Relaxed structures: P42/mnm TiO2(110) on P42/mnm MgF2(110)

3 cells of TiO2(110) on 3 of MgF2(110), with [1-11] along [1-11]; the film is strained by +3.6% and −1.3% in the plane and +0.2% along its normal. The learned potential PET-MAD placed the film on the substrate, for up to three pairs of terminations. DFT then relaxed up to 6 Å on each side of the interface, with the rest of the substrate held and the rest of the film rigid, and the same atoms of each slab alone.

The interface (72 F, 36 Mg, 72 O and 36 Ti atoms), relaxed in r2SCAN+rVV10:
216
Lattice="3.0267 6.4861 0 -6.0533 6.4861 0 0 0 51.84" pbc="T T F"
F -0.003 0.006 6.716
F -3.029 6.492 6.716
F -0.003 6.492 6.716
F -1.512 2.018 7.914
F -1.511 4.469 7.903
F 1.515 4.469 7.903
Mg -4.542 6.487 7.866
Mg -1.515 6.487 7.866
Mg 1.512 6.487 7.866
F -4.538 8.504 7.914
F -1.512 8.504 7.914
F -1.511 10.955 7.903
Mg -3.025 3.244 8.121
Mg 0.002 3.244 8.121
Mg -3.025 9.73 8.121
F -3.029 6.482 9.272
F -0.002 6.482 9.272
F 3.025 6.482 9.272
F -3.027 3.248 10.028
F 0 3.248 10.028
F -3.027 9.734 10.028
Mg 0 0 11.245
Mg -3.026 6.486 11.245
Mg 0 6.486 11.245
Mg -1.513 3.245 11.325
Mg 1.513 3.245 11.325
F -4.539 5.201 11.283
F -1.513 5.201 11.283
F 1.514 5.201 11.283
F -4.539 7.774 11.278
F -1.513 7.774 11.278
F 1.514 7.774 11.278
Mg -1.513 9.731 11.325
F -3.027 3.243 12.576
F 0 3.243 12.576
F -3.027 9.729 12.576
F 0 0 13.26
F -3.027 6.486 13.26
F 0 6.486 13.26
F -1.513 1.963 14.539
Mg -3.027 3.243 14.539
Mg 0 3.243 14.539
F -1.513 4.523 14.539
F 1.513 4.523 14.539
Mg -4.54 6.486 14.539
Mg -1.513 6.486 14.539
Mg 1.513 6.486 14.539
F -4.54 8.45 14.539
F -1.513 8.45 14.539
Mg -3.027 9.729 14.539
F -1.513 11.009 14.539
F 0 0 15.819
F -3.027 6.486 15.819
F 0 6.486 15.819
F -3.027 3.243 16.503
F 0 3.243 16.503
F -3.027 9.729 16.503
Mg 0 0 17.782
Mg -1.513 3.243 17.782
Mg 1.513 3.243 17.782
F -4.54 5.206 17.782
F -1.513 5.206 17.782
F 1.513 5.206 17.782
Mg -3.027 6.486 17.782
Mg 0 6.486 17.782
F -4.54 7.766 17.782
F -1.513 7.766 17.782
F 1.513 7.766 17.782
Mg -1.513 9.729 17.782
F -3.027 3.243 19.062
F 0 3.243 19.062
F -3.027 9.729 19.062
F 0 0 19.746
F -3.027 6.486 19.746
F 0 6.486 19.746
F -1.509 4.501 21.019
F 1.516 4.509 21.015
Mg -4.53 6.48 21.024
Mg 1.505 6.473 21.044
Mg -3.018 9.73 21.026
Mg -0.003 9.725 20.994
F -1.506 11.007 20.963
F -1.499 1.963 21.084
Mg 0.011 3.253 21.071
Mg -1.524 6.466 21.063
F -1.504 8.435 21.053
F -4.549 8.453 21.082
F -0.015 6.311 22.309
F -3.055 6.486 22.348
F -3 12.904 22.298
F -3.059 3.418 22.933
F -2.981 9.856 22.977
F 0.057 3.34 23.204
F 1.352 7.817 23.832
F -1.386 7.799 24.129
Mg -0.034 0.153 24.218
Mg -1.603 3.242 24.193
F -1.63 5.209 24.236
F -4.538 7.86 24.201
Mg -1.431 9.813 24.227
Mg -0.025 6.402 24.324
F 1.576 5.27 24.402
Mg -2.994 6.653 24.381
Mg -4.39 9.799 24.406
F -4.539 5.364 24.574
F -2.79 9.682 25.458
F 0.06 9.656 25.594
F -0.656 0.963 25.873
O 1.16 3.074 26.425
O -0.408 5.463 26.435
O -2.657 7.305 26.386
Ti -3.555 8.618 27.398
Ti 0.534 4.376 27.615
O -3.104 5.051 27.619
O 2.133 5.505 27.628
Ti -1.647 6.314 27.643
O 0.12 7.715 27.616
O -1.108 2.961 27.697
O -5.005 7.193 27.719
O -1.958 9.848 27.711
Ti -0.963 1.126 27.753
Ti -0.07 9.565 27.772
Ti -2.04 11.816 27.924
O -2.471 7.496 28.921
O -4.478 9.637 28.919
O -0.544 5.301 28.97
O 2.063 7.468 29.662
O 0.004 9.63 29.664
O -2.014 11.778 29.712
Ti -2.385 7.514 30.836
Ti -4.397 9.662 30.804
Ti -1.876 2.164 30.917
O -0.472 3.364 30.914
O 1.481 5.087 30.909
Ti -0.365 5.343 30.902
O -2.497 5.54 30.931
O -0.522 7.244 30.915
O -4.496 7.694 30.914
O -2.545 9.406 30.921
Ti -3.878 4.316 31.009
Ti -5.921 6.516 31.005
O 2.04 7.469 32.18
O 0.022 9.631 32.18
O -1.996 11.793 32.18
O -0.482 5.307 32.899
O -2.499 7.469 32.899
O -4.517 9.631 32.899
O -1.03 2.925 34.164
Ti 0.53 4.226 34.165
O -3.048 5.087 34.164
O 2.083 5.528 34.165
Ti -1.488 6.388 34.165
O -5.066 7.249 34.164
Ti 2.042 7.468 34.164
O 0.066 7.69 34.165
Ti -3.506 8.55 34.165
Ti 0.024 9.63 34.164
O -1.952 9.852 34.165
Ti -1.994 11.792 34.164
O -0.482 5.307 35.43
O -2.5 7.469 35.43
O -4.518 9.631 35.43
O 2.041 7.469 36.148
O 0.023 9.631 36.148
O -1.995 11.793 36.148
O -0.439 3.366 37.414
O 1.492 5.087 37.413
Ti -0.48 5.306 37.414
O -2.457 5.528 37.414
O -0.526 7.249 37.413
Ti -2.498 7.468 37.414
O -4.474 7.69 37.414
Ti 1.034 8.55 37.414
O -2.544 9.411 37.413
Ti -4.516 9.63 37.414
Ti -0.984 10.711 37.414
Ti -3.001 12.874 37.414
O 2.04 7.469 38.679
O 0.022 9.631 38.679
O -1.996 11.793 38.679
O -0.482 5.307 39.398
O -2.499 7.469 39.398
O -4.517 9.631 39.398
Ti 0.668 4.347 40.568
O 2.045 5.53 40.648
Ti -1.35 6.509 40.568
O 0.027 7.692 40.648
Ti -3.367 8.671 40.568
O -1.991 9.854 40.648
O -1.012 2.938 40.671
O -3.03 5.1 40.671
O -5.048 7.262 40.671
Ti -0.849 1.037 40.762
Ti -2.867 3.199 40.762
Ti -4.885 5.361 40.762
O -0.47 5.316 41.914
O -2.488 7.478 41.914
O -4.506 9.64 41.914
O 2.032 7.46 42.614
O 0.015 9.622 42.614
O -2.003 11.784 42.614
Ti -0.486 5.298 43.719
Ti -2.503 7.46 43.719
Ti -4.521 9.622 43.719
O -0.4 3.391 44.021
O 1.453 5.036 44.037
O -2.418 5.553 44.021
O -0.565 7.198 44.037
O -4.436 7.715 44.021
O -2.583 9.36 44.037
Ti 1.038 8.524 44.078
Ti -0.98 10.687 44.078
Ti -2.997 12.848 44.078
O 2.048 7.459 45.14
O 0.03 9.621 45.14
O -1.988 11.783 45.14

The strained slab of P42/mnm TiO2(110) alone (72 O and 36 Ti atoms), relaxed in r2SCAN+rVV10:
108
Lattice="3.0267 6.4861 0 -6.0533 6.4861 0 0 0 32" pbc="T T F"
O -0.48 5.3 6.653
O -2.498 7.462 6.653
O -4.516 9.623 6.653
O -1.068 2.878 7.749
Ti 0.528 4.209 7.715
O -3.086 5.04 7.749
Ti -1.493 6.368 7.715
O -5.104 7.202 7.749
Ti -3.51 8.531 7.715
O 2.121 5.56 7.757
O 0.104 7.722 7.757
O -1.914 9.884 7.757
Ti 2.033 7.465 8.055
Ti 0.014 9.625 8.055
Ti -2.003 11.787 8.055
O -0.485 5.306 9.179
O -2.503 7.468 9.179
O -4.52 9.63 9.18
O 2.047 7.476 9.866
O 0.029 9.638 9.866
O -1.989 11.8 9.866
Ti -0.35 5.36 11.032
Ti -2.368 7.522 11.033
Ti -4.385 9.685 11.033
O -0.477 3.366 11.143
O 1.508 5.098 11.125
O -2.495 5.528 11.143
O -0.51 7.26 11.125
O -4.512 7.69 11.143
O -2.527 9.422 11.125
Ti -1.861 2.181 11.214
Ti -3.88 4.343 11.214
Ti -5.897 6.506 11.214
O 2.041 7.471 12.391
O 0.024 9.633 12.391
O -1.994 11.795 12.391
O -0.48 5.309 13.11
O -2.498 7.471 13.11
O -4.516 9.633 13.11
O -1.029 2.927 14.375
Ti 0.531 4.228 14.376
O -3.047 5.089 14.375
O 2.085 5.53 14.376
Ti -1.487 6.39 14.376
O -5.064 7.251 14.375
Ti 2.043 7.47 14.376
O 0.067 7.692 14.376
Ti -3.504 8.552 14.376
Ti 0.026 9.633 14.376
O -1.951 9.854 14.376
Ti -1.992 11.795 14.376
O -0.481 5.309 15.641
O -2.499 7.471 15.641
O -4.516 9.633 15.641
O 2.042 7.471 16.36
O 0.024 9.633 16.36
O -1.993 11.795 16.36
O -0.437 3.368 17.625
O 1.493 5.089 17.625
Ti -0.479 5.308 17.625
O -2.455 5.53 17.625
O -0.525 7.251 17.625
Ti -2.497 7.47 17.625
O -4.473 7.692 17.625
Ti 1.036 8.552 17.625
O -2.542 9.413 17.625
Ti -4.514 9.633 17.625
Ti -0.982 10.714 17.625
Ti -3 12.876 17.625
O 2.041 7.471 18.89
O 0.024 9.633 18.89
O -1.994 11.795 18.89
O -0.48 5.309 19.609
O -2.498 7.471 19.609
O -4.516 9.633 19.609
Ti 0.67 4.35 20.779
Ti -1.348 6.511 20.779
Ti -3.366 8.674 20.779
O -1.011 2.94 20.882
O -3.029 5.102 20.882
O 2.046 5.532 20.86
O -5.046 7.264 20.882
O 0.029 7.694 20.86
O -1.989 9.856 20.86
Ti -0.848 1.039 20.973
Ti -2.866 3.201 20.973
Ti -4.883 5.363 20.973
O -0.469 5.318 22.126
O -2.487 7.48 22.126
O -4.504 9.642 22.126
O 2.034 7.463 22.825
O 0.016 9.624 22.825
O -2.002 11.787 22.825
Ti -0.484 5.3 23.93
Ti -2.502 7.462 23.93
Ti -4.52 9.624 23.93
O -0.399 3.393 24.232
O 1.454 5.039 24.248
O -2.417 5.555 24.232
O -0.563 7.201 24.248
O -4.435 7.717 24.232
O -2.581 9.363 24.248
Ti 1.04 8.527 24.289
Ti -0.978 10.689 24.289
Ti -2.996 12.851 24.289
O 2.049 7.461 25.351
O 0.031 9.623 25.351
O -1.986 11.785 25.351
